Relaxed structures: Cmcm V2B3(010) on P4/mmm FeNi(100)

5 cells of V2B3(010) on 5 of FeNi(100), with [101] along [011]; the film is strained by +3.2% and −4.5% in the plane and +0.3% along its normal. The learned potential PET-MAD placed the film on the substrate, for up to three pairs of terminations. DFT then relaxed up to 6 Å on each side of the interface, with the rest of the substrate held and the rest of the film rigid, and the same atoms of each slab alone.

The interface (60 B, 25 Fe, 25 Ni and 40 V atoms), relaxed in r2SCAN+rVV10:
150
Lattice="2.4979 3.5357 0 -7.4938 7.0714 0 0 0 43.2" pbc="T T F"
Ni 0 1.768 6.821
Ni -4.996 5.303 6.821
Ni -2.498 5.303 6.821
Ni 0 5.303 6.821
Ni -4.996 8.839 6.821
Fe -3.747 3.536 8.07
Fe -1.249 3.536 8.07
Fe 1.249 3.536 8.07
Fe -6.245 7.071 8.07
Fe -3.747 7.071 8.07
Ni 0 1.768 9.319
Ni -4.996 5.303 9.319
Ni -2.498 5.303 9.319
Ni 0 5.303 9.319
Ni -4.996 8.839 9.319
Fe -3.747 3.536 10.568
Fe -1.249 3.536 10.568
Fe 1.249 3.536 10.568
Fe -6.245 7.071 10.568
Fe -3.747 7.071 10.568
Ni 0 1.768 11.817
Ni -4.996 5.303 11.817
Ni -2.498 5.303 11.817
Ni 0 5.303 11.817
Ni -4.996 8.839 11.817
Fe -1.245 3.536 13.002
Fe -6.252 7.054 13.027
Fe -3.732 7.092 13.027
Fe 1.23 3.506 13.073
Fe -3.72 3.567 13.071
Ni -0.026 1.683 14.31
Ni -4.966 5.346 14.315
Ni 0.007 5.304 14.304
Ni -2.457 5.39 14.305
Ni -5.009 8.802 14.318
Fe -1.237 3.537 15.383
Fe -6.285 7.002 15.532
Fe -3.679 7.146 15.53
Fe 1.161 3.377 15.62
Fe -3.636 3.698 15.611
Ni -0.123 1.461 16.833
Ni 0.017 5.307 16.799
Ni -2.335 5.609 16.821
Ni -4.932 5.483 16.878
Ni -5.016 8.669 16.883
Fe -1.225 3.532 17.692
Fe 0.977 2.952 18.184
Fe -3.429 4.117 18.17
Fe -6.389 6.901 18.165
Fe -3.541 7.249 18.163
V -4.747 5.625 19.734
V -5.171 8.533 19.735
V -0.654 0.88 19.763
V -1.77 6.203 19.765
V -1.21 3.544 19.877
B 0.627 2.568 20.431
B -3.051 4.517 20.426
B -6.44 6.768 20.419
B -3.479 7.387 20.418
B 0.039 5.311 20.516
B -3.71 8.846 21.343
B -2.758 3.166 21.397
B 0.336 3.921 21.399
B -3.25 5.969 21.353
B -6.668 8.187 21.354
V -4.958 7.078 22.218
V -1.992 7.757 22.237
V -5.426 9.936 22.238
V -0.95 2.145 22.27
V -1.471 4.943 22.271
B -2.729 3.184 23.113
B 0.308 3.903 23.113
B -3.228 6.005 23.088
B -6.688 8.152 23.089
B -3.709 8.847 23.084
B 0.552 2.486 23.983
B -2.973 4.601 23.982
B 0.039 5.312 23.986
B -6.448 6.73 23.971
B -3.467 7.428 23.971
V -0.71 0.716 24.832
V -1.21 3.544 24.832
V -4.707 5.665 24.832
V -1.71 6.373 24.832
V -5.207 8.494 24.832
B 0.539 2.483 25.7
B -2.959 4.604 25.7
B 0.039 5.311 25.7
B -6.456 6.726 25.7
B -3.458 7.433 25.7
B -2.709 3.189 26.649
B 0.288 3.897 26.649
B -3.209 6.018 26.649
B -6.706 8.139 26.649
B -3.709 8.847 26.649
V -0.96 2.129 27.302
V -4.457 4.251 27.302
V -1.46 4.958 27.302
V -4.957 7.079 27.302
V -5.457 9.908 27.302
V -2.71 3.19 28.959
V 0.287 3.897 28.959
V -3.21 6.018 28.959
V -6.707 8.14 28.959
V -3.709 8.847 28.959
B -0.962 2.129 29.611
B -4.459 4.25 29.611
B -1.462 4.957 29.611
B -4.959 7.079 29.611
B -5.458 9.907 29.611
B -0.711 0.715 30.561
B -1.21 3.544 30.561
B -4.707 5.665 30.561
B -1.71 6.372 30.561
B -5.207 8.494 30.561
V 0.538 2.483 31.429
V -2.959 4.605 31.429
V 0.038 5.312 31.429
V -6.457 6.726 31.429
V -3.459 7.433 31.429
B -0.711 0.716 32.284
B -1.21 3.545 32.284
B -4.707 5.666 32.284
B -1.71 6.373 32.284
B -5.207 8.495 32.284
B -0.961 2.131 33.158
B -4.458 4.252 33.158
B -1.461 4.959 33.158
B -4.958 7.08 33.158
B -5.457 9.909 33.158
V -2.709 3.191 33.974
V 0.288 3.898 33.974
V -3.209 6.019 33.974
V -6.706 8.141 33.974
V -3.709 8.848 33.974
B -0.962 2.13 34.886
B -4.459 4.251 34.886
B -1.462 4.958 34.886
B -4.959 7.079 34.886
B -5.458 9.908 34.886
B -0.714 0.713 35.868
B -1.214 3.541 35.868
B -4.711 5.663 35.868
B -1.714 6.37 35.868
B -5.211 8.491 35.868
V 0.534 2.482 36.37
V -2.963 4.604 36.37
V 0.034 5.311 36.37
V -6.46 6.725 36.37
V -3.463 7.432 36.37

The strained slab of Cmcm V2B3(010) alone (60 B and 40 V atoms), relaxed in r2SCAN+rVV10:
100
Lattice="2.4979 3.5357 0 -7.4938 7.0714 0 0 0 30.24" pbc="T T F"
V -0.676 0.736 6.83
V -1.176 3.565 6.83
V -4.673 5.686 6.83
V -1.675 6.394 6.83
V -5.172 8.515 6.83
B 0.573 2.504 7.396
B -2.924 4.625 7.396
B 0.073 5.333 7.396
B -6.421 6.747 7.396
B -3.424 7.454 7.396
B -2.674 3.211 8.34
B 0.323 3.918 8.34
B -3.174 6.04 8.34
B -6.671 8.161 8.34
B -3.674 8.868 8.34
V -0.926 2.151 9.241
V -4.423 4.272 9.241
V -1.425 4.979 9.241
V -4.923 7.101 9.241
V -5.422 9.929 9.241
B -2.674 3.211 10.082
B 0.323 3.918 10.082
B -3.174 6.04 10.082
B -6.671 8.161 10.082
B -3.673 8.868 10.082
B 0.573 2.504 10.963
B -2.924 4.626 10.963
B 0.073 5.333 10.963
B -6.421 6.747 10.963
B -3.424 7.454 10.963
V -0.676 0.737 11.819
V -1.175 3.565 11.819
V -4.673 5.686 11.819
V -1.675 6.394 11.819
V -5.172 8.515 11.819
B 0.573 2.504 12.686
B -2.924 4.625 12.686
B 0.074 5.332 12.686
B -6.421 6.747 12.686
B -3.424 7.454 12.686
B -2.675 3.211 13.636
B 0.323 3.918 13.636
B -3.174 6.039 13.636
B -6.671 8.16 13.636
B -3.674 8.868 13.636
V -0.926 2.15 14.289
V -4.423 4.272 14.289
V -1.425 4.979 14.289
V -4.923 7.1 14.289
V -5.422 9.929 14.289
V -2.676 3.211 15.946
V 0.322 3.918 15.946
V -3.175 6.04 15.946
V -6.672 8.161 15.946
V -3.675 8.868 15.946
B -0.927 2.15 16.598
B -4.424 4.271 16.598
B -1.427 4.978 16.598
B -4.924 7.1 16.598
B -5.424 9.928 16.598
B -0.676 0.736 17.548
B -1.175 3.565 17.548
B -4.673 5.686 17.548
B -1.675 6.393 17.548
B -5.172 8.515 17.548
V 0.572 2.504 18.416
V -2.925 4.626 18.416
V 0.073 5.333 18.416
V -6.422 6.747 18.416
V -3.424 7.454 18.416
B -0.676 0.737 19.271
B -1.176 3.566 19.271
B -4.673 5.687 19.271
B -1.675 6.394 19.271
B -5.172 8.516 19.271
B -0.926 2.152 20.145
B -4.423 4.273 20.145
B -1.426 4.98 20.145
B -4.923 7.102 20.145
B -5.423 9.93 20.145
V -2.675 3.212 20.96
V 0.323 3.919 20.96
V -3.174 6.04 20.96
V -6.672 8.162 20.96
V -3.674 8.869 20.96
B -0.928 2.151 21.873
B -4.425 4.272 21.873
B -1.427 4.979 21.873
B -4.924 7.101 21.873
B -5.424 9.929 21.873
B -0.68 0.734 22.855
B -1.179 3.562 22.855
B -4.676 5.684 22.855
B -1.679 6.391 22.855
B -5.176 8.512 22.855
V 0.568 2.503 23.357
V -2.929 4.625 23.357
V 0.069 5.332 23.357
V -6.426 6.746 23.357
V -3.428 7.453 23.357

The interface (60 B, 25 Fe, 25 Ni and 40 V atoms), relaxed in r2SCAN+rVV10:
150
Lattice="2.4979 3.5357 0 -7.4938 7.0714 0 0 0 43.2" pbc="T T F"
Fe -3.747 3.536 6.789
Fe -1.249 3.536 6.789
Fe 1.249 3.536 6.789
Fe -6.245 7.071 6.789
Fe -3.747 7.071 6.789
Ni 0 1.768 8.038
Ni -4.996 5.303 8.038
Ni -2.498 5.303 8.038
Ni 0 5.303 8.038
Ni -4.996 8.839 8.038
Fe -3.747 3.536 9.287
Fe -1.249 3.536 9.287
Fe 1.249 3.536 9.287
Fe -6.245 7.071 9.287
Fe -3.747 7.071 9.287
Ni 0 1.768 10.536
Ni -4.996 5.303 10.536
Ni -2.498 5.303 10.536
Ni 0 5.303 10.536
Ni -4.996 8.839 10.536
Fe -3.747 3.536 11.785
Fe -1.249 3.536 11.785
Fe 1.249 3.536 11.785
Fe -6.245 7.071 11.785
Fe -3.747 7.071 11.785
Ni 0.001 1.768 12.998
Ni -2.489 5.318 13.05
Ni 0.015 5.326 13.049
Ni -5.009 8.817 13.05
Ni -5.004 5.29 13.05
Fe 1.251 3.535 14.292
Fe -3.718 3.564 14.288
Fe -1.209 3.596 14.308
Fe -6.282 7.011 14.31
Fe -3.773 7.043 14.289
Ni 0.002 1.768 15.395
Ni -5.032 5.231 15.567
Ni -2.457 5.375 15.566
Ni 0.076 5.421 15.556
Ni -5.067 8.721 15.559
Fe -3.666 3.666 16.822
Fe -3.82 6.939 16.823
Fe 1.254 3.537 16.876
Fe -1.108 3.83 16.872
Fe -6.378 6.775 16.874
Ni 0.006 1.769 17.674
Ni -2.282 2.164 18.024
Ni -5.203 8.44 18.027
Ni -5.114 5.089 18.15
Ni -2.369 5.516 18.15
V -3.511 3.813 19.641
V -3.971 6.791 19.641
V -0.543 4.434 19.729
V -4.442 9.706 19.73
V 0.006 1.766 19.79
B -1.819 2.734 20.336
B -5.21 4.997 20.31
B -2.272 5.607 20.31
B -5.663 7.87 20.336
B 1.255 3.534 20.431
B -2.492 7.07 21.24
B -2.034 4.192 21.264
B 0.963 4.925 21.315
B -5.448 6.413 21.265
B -5.947 9.215 21.315
V -3.741 5.302 22.122
V -0.262 3.166 22.194
V -0.767 5.99 22.15
V -7.22 7.439 22.194
V -4.217 8.15 22.15
B -2.014 4.231 23.001
B 0.988 4.944 23.03
B -5.468 6.374 23.001
B -2.492 7.07 22.989
B -5.973 9.196 23.03
B -1.756 2.826 23.897
B 1.255 3.534 23.902
B -5.232 4.95 23.882
B -2.25 5.654 23.882
B -5.726 7.778 23.897
V 0.006 1.767 24.746
V -3.491 3.888 24.746
V -0.494 4.595 24.746
V -3.991 6.717 24.746
V -4.49 9.545 24.746
B -1.743 2.827 25.613
B 1.255 3.534 25.613
B -5.24 4.948 25.613
B -2.242 5.655 25.613
B -5.739 7.777 25.613
B -1.493 1.412 26.563
B -1.993 4.24 26.563
B -5.49 6.362 26.563
B -2.493 7.069 26.563
B -5.99 9.191 26.563
V -0.244 3.18 27.216
V -3.741 5.302 27.216
V -0.744 6.009 27.216
V -7.238 7.423 27.216
V -4.241 8.13 27.216
V -1.494 1.413 28.872
V -1.994 4.241 28.872
V -5.491 6.362 28.872
V -2.493 7.07 28.872
V -5.99 9.191 28.872
B -0.246 3.18 29.525
B -3.743 5.301 29.525
B -0.745 6.008 29.525
B -7.24 7.423 29.525
B -4.242 8.13 29.525
B 0.006 1.766 30.475
B -3.491 3.888 30.475
B -0.494 4.595 30.475
B -3.991 6.716 30.475
B -4.49 9.545 30.475
V -1.743 2.827 31.343
V 1.254 3.534 31.343
V -5.24 4.949 31.343
V -2.243 5.656 31.343
V -5.74 7.777 31.343
B 0.006 1.767 32.198
B -3.491 3.889 32.198
B -0.494 4.596 32.198
B -3.991 6.717 32.198
B -4.491 9.546 32.198
B -0.245 3.182 33.072
B -3.742 5.303 33.072
B -0.744 6.01 33.072
B -7.239 7.425 33.072
B -4.241 8.132 33.072
V -1.494 1.413 33.887
V -1.993 4.242 33.887
V -5.49 6.363 33.887
V -2.493 7.07 33.887
V -5.99 9.192 33.887
B -0.246 3.181 34.8
B -3.743 5.302 34.8
B -0.746 6.009 34.8
B -7.24 7.424 34.8
B -4.243 8.131 34.8
B 0.002 1.764 35.782
B -3.495 3.885 35.782
B -0.498 4.593 35.782
B -3.995 6.714 35.782
B -4.494 9.542 35.782
V -1.747 2.826 36.284
V 1.25 3.533 36.284
V -2.247 5.655 36.284
V -5.744 7.776 36.284
V -2.746 8.483 36.284
